Relaxed point defects in Ba6Ge4Si2MgLi5Cu5S24 (P2)

Each is one defect in a periodic cell, named by the atoms that it adds and removes. Nearby atoms may have rearranged, and its site needn't be the most stable one. Unless it was free, the lattice is the bulk crystal's, which may come from another functional.

P in place of one S atom (Ba12Cu10Ge8Li10Mg2PS47Si4, charge -1), relaxed in r2SCAN:
94
Lattice="6.4284 0 6.7857 6.4906 0 -6.7357 0 24.4743 0" pbc="T T T"
Si 6.499 4.087 -6.666
Ba 6.419 0.019 -6.625
Ba 6.541 16.265 -6.637
S 7.617 2.852 -5.319
S 4.499 9.352 -4.606
S 4.577 17.632 -4.551
S 4.487 1.309 -4.521
S 8.516 6.901 -4.533
S 8.236 23.253 -4.431
Cu 6.578 18.083 -3.735
Li 6.533 10.126 -3.362
Ba 3.278 12.223 -3.395
Li 6.47 14.342 -3.354
Ge 3.189 0.005 -3.286
Ge 9.656 0.035 -3.271
Mg 6.481 1.99 -3.261
Ba 3.254 4.113 -3.316
Ba 9.728 4.121 -3.287
Li 6.495 6.149 -3.32
Si 3.28 8.147 -3.345
Cu 6.647 22.813 -2.894
S 8.223 17.658 -2.299
S 4.484 6.898 -2.097
S 2.072 9.384 -2.107
S 8.534 9.39 -2.079
S 4.557 23.101 -2.148
S 1.995 1.329 -1.965
S 8.453 1.351 -1.956
S 4.361 15.016 -2.005
S 5.301 10.915 -1.324
S 11.5 18.988 -1.278
S 5.315 2.874 -1.229
S 1.376 13.472 -1.233
S 7.865 13.561 -1.232
S 4.969 19.167 -1.234
S 1.317 21.7 -1.195
S 7.765 21.739 -1.218
S 1.267 5.31 -1.143
S 7.729 5.317 -1.117
Cu 9.398 18.786 -0.533
Cu 3.463 21.871 -0.458
Cu 9.863 21.955 -0.447
Cu 9.897 14.418 -0.218
Ba 0.054 8.142 0.026
Ba 6.497 8.158 0.033
Li 3.286 10.319 0.01
Li 9.736 10.268 0.04
Ge 0.047 12.188 0.004
Ge 6.529 12.244 -0.026
Cu 3.248 14.163 -0.007
Ba 6.432 16.335 -0.02
Ge 12.796 20.35 -0.028
Ge 6.387 20.389 -0.028
Ba 6.393 0.041 0.11
Si 6.469 4.096 0.095
Li 3.253 6.098 0.059
Li 9.714 6.11 0.084
Cu 3.337 18.819 0.289
S 7.793 19.052 1.025
S 11.439 21.671 1.141
S 5.161 13.522 1.177
S 11.599 13.466 1.242
S 1.257 19.085 1.153
S 5.073 21.747 1.161
S 11.687 5.344 1.306
S 5.23 5.355 1.28
S 1.283 10.904 1.336
S 7.715 10.922 1.319
S 7.582 2.853 1.44
S 8.593 14.95 1.888
S 2.013 14.887 1.994
S 4.429 17.665 2.043
S 4.463 1.329 2.225
S 8.475 6.904 2.219
S 4.473 9.363 2.155
S 8.18 23.25 2.334
Ba 3.179 20.418 3.248
Li 6.561 14.443 3.312
Ge 3.167 16.285 3.317
Ba 9.51 20.302 3.262
Li 6.462 6.16 3.44
Si 3.254 8.157 3.42
Li 6.489 10.107 3.408
Ba 3.328 12.275 3.411
Ge 9.601 16.288 3.362
Mg 6.458 1.966 3.507
Cu 6.634 22.799 3.912
Cu 5.811 17.202 3.974
S 8.067 17.539 4.391
S 4.537 23.149 4.631
S 4.461 6.91 4.668
P 4.57 15.202 4.672
S 5.287 2.857 5.536
S 5.264 10.858 5.482

P in place of one S atom (Ba12Cu10Ge8Li10Mg2PS47Si4, charge +1), relaxed in r2SCAN:
94
Lattice="6.4284 0 6.7857 6.4906 0 -6.7357 0 24.4743 0" pbc="T T T"
Ba 6.475 0.042 -6.719
S 7.643 2.852 -5.423
S 4.528 9.374 -4.668
S 4.493 1.294 -4.648
S 4.48 17.704 -4.596
S 8.351 23.11 -4.499
Cu 6.505 18.085 -3.812
Mg 6.476 2.03 -3.386
Li 6.504 6.148 -3.392
Si 3.302 8.166 -3.403
Li 6.556 10.073 -3.429
Ba 3.34 12.19 -3.434
Ge 9.469 16.225 -3.354
Li 6.523 14.426 -3.308
Ba 3.121 20.358 -3.16
Cu 6.624 22.794 -3.098
Ba 9.653 20.363 -3.02
S 8.011 17.535 -2.293
S 4.498 6.913 -2.167
S 2.115 9.427 -2.153
S 4.608 23.115 -2.19
S 8.427 1.268 -2.091
S 8.555 9.404 -2.146
S 4.416 15.064 -2.05
S 5.38 10.998 -1.389
S 5.332 2.889 -1.339
S 1.408 13.53 -1.297
S 7.911 13.648 -1.255
S 1.272 5.316 -1.232
S 7.74 5.337 -1.194
S 11.616 18.954 -1.08
S 7.653 21.785 -1.133
S 4.978 19.043 -1.007
S 1.344 21.754 -1.045
Ba 0.074 8.129 -0.05
Li 3.309 10.293 -0.055
Cu 3.312 14.118 -0.099
Cu 9.846 14.371 -0.146
Ba 6.379 0.11 0.005
Si 6.48 4.109 0.005
Li 3.261 6.079 -0.014
Li 9.726 6.104 0.02
Ba 6.509 8.145 -0.033
Li 9.768 10.197 -0.023
Ge 6.574 12.27 -0.037
Ba 0.149 16.285 0.139
Ba 6.411 16.344 0.099
Ge 6.388 20.385 0.07
Ge 12.856 20.422 0.068
Cu 9.912 18.983 0.418
Cu 9.336 21.821 0.448
Cu 3.37 19.047 0.539
Cu 2.941 21.819 0.562
S 11.601 13.554 1.133
S 11.702 5.339 1.231
S 5.242 5.351 1.208
S 5.172 13.531 1.159
S 7.833 19.135 1.211
S 7.594 2.851 1.336
S 1.264 10.963 1.262
S 7.773 10.963 1.268
S 1.288 19.179 1.342
S 11.412 21.624 1.262
S 5.04 21.651 1.353
S 8.578 14.907 1.904
S 2.031 14.792 1.981
S 4.45 1.325 2.125
S 2.035 6.921 2.128
S 4.481 9.391 2.076
S 8.483 6.945 2.158
S 4.348 17.622 2.218
S 8.291 23.095 2.168
Cu 6.22 22.77 2.985
Si 3.269 8.161 3.342
Li 6.519 10.071 3.344
Ba 3.305 12.183 3.341
Li 6.539 14.311 3.343
Ge 9.582 16.266 3.349
Mg 6.446 2.015 3.394
Ba 3.227 4.127 3.378
Ba 9.671 4.113 3.381
Li 6.475 6.147 3.367
Ge 9.69 24.431 3.39
Ge 3.247 24.469 3.408
Cu 5.853 17.264 3.864
S 8.041 17.472 4.432
S 8.401 1.233 4.644
S 4.481 6.93 4.589
S 4.647 23.176 4.561
P 4.533 15.278 4.713
S 5.3 2.851 5.442
S 5.279 10.908 5.4
Ge 6.488 12.223 6.692
Si 6.447 4.089 6.764

P in place of one S atom (Ba12Cu10Ge8Li10Mg2PS47Si4, atomic moments summing to 0.8 μB), relaxed in r2SCAN:
94
Lattice="6.4284 0 6.7857 6.4906 0 -6.7357 0 24.4743 0" pbc="T T T"
Ba 6.618 16.291 -6.584
S 7.637 2.858 -5.423
S 4.526 9.366 -4.663
S 4.498 17.702 -4.573
S 8.34 23.142 -4.502
Cu 6.535 18.09 -3.817
Mg 6.471 1.995 -3.39
Li 6.504 6.145 -3.394
Si 3.299 8.156 -3.405
Li 6.556 10.093 -3.423
Ba 3.327 12.215 -3.416
Ge 9.531 16.238 -3.358
Li 6.537 14.451 -3.295
Ba 3.12 20.361 -3.18
Cu 6.631 22.803 -3.088
Ba 9.658 20.354 -3.039
S 8.037 17.518 -2.301
S 4.499 6.903 -2.167
S 2.109 9.407 -2.154
S 4.612 23.142 -2.214
S 8.434 1.296 -2.089
S 8.553 9.391 -2.139
S 4.413 15.059 -2.031
S 5.365 10.96 -1.375
S 5.333 2.895 -1.347
S 1.401 13.506 -1.28
S 1.274 5.32 -1.232
S 7.74 5.34 -1.195
S 7.898 13.612 -1.24
S 7.661 21.777 -1.152
S 11.603 18.952 -1.087
S 1.339 21.75 -1.062
S 4.976 19.054 -1.046
Cu 9.866 14.374 -0.151
Cu 3.303 14.128 -0.08
Ba 6.379 0.078 -0.003
Si 6.477 4.108 0.001
Li 3.262 6.083 -0.019
Li 9.727 6.106 0.013
Ba 0.07 8.13 -0.047
Ba 6.507 8.147 -0.03
Li 9.764 10.221 -0.013
Li 3.311 10.307 -0.047
Ge 6.566 12.255 -0.034
Ge 6.379 20.384 0.047
Ba 12.893 0.009 0.063
Ba 6.415 16.366 0.102
Ge 12.845 20.422 0.059
Cu 9.906 18.935 0.425
Cu 3.37 19.01 0.52
Cu 9.323 21.832 0.457
Cu 2.919 21.833 0.57
S 11.7 5.343 1.227
S 5.239 5.356 1.203
S 5.174 13.514 1.163
S 11.611 13.509 1.179
S 7.828 19.143 1.193
S 11.409 21.644 1.243
S 7.587 2.857 1.335
S 1.28 10.925 1.269
S 7.764 10.936 1.279
S 1.288 19.189 1.322
S 5.031 21.661 1.327
S 8.585 14.92 1.916
S 2.047 14.814 1.977
S 4.44 1.346 2.104
S 10.911 1.315 2.123
S 2.036 6.917 2.127
S 4.486 9.38 2.085
S 8.484 6.933 2.153
S 4.381 17.649 2.211
S 8.277 23.122 2.172
Cu 6.205 22.779 2.954
Si 3.27 8.158 3.346
Ge 3.242 0.008 3.399
Mg 6.437 1.976 3.389
Ba 3.229 4.116 3.375
Ba 9.674 4.098 3.378
Li 6.474 6.146 3.365
Li 6.516 10.09 3.352
Ba 3.313 12.217 3.355
Li 6.544 14.348 3.355
Ge 9.587 16.281 3.368
Ge 9.679 24.445 3.382
Cu 5.846 17.238 3.916
S 8.05 17.489 4.441
S 4.65 23.2 4.537
S 8.402 1.26 4.65
S 4.48 6.92 4.59
P 4.547 15.239 4.721
S 5.302 2.861 5.434
S 5.28 10.886 5.418
Ge 6.489 12.208 6.72
Si 6.446 4.09 6.761
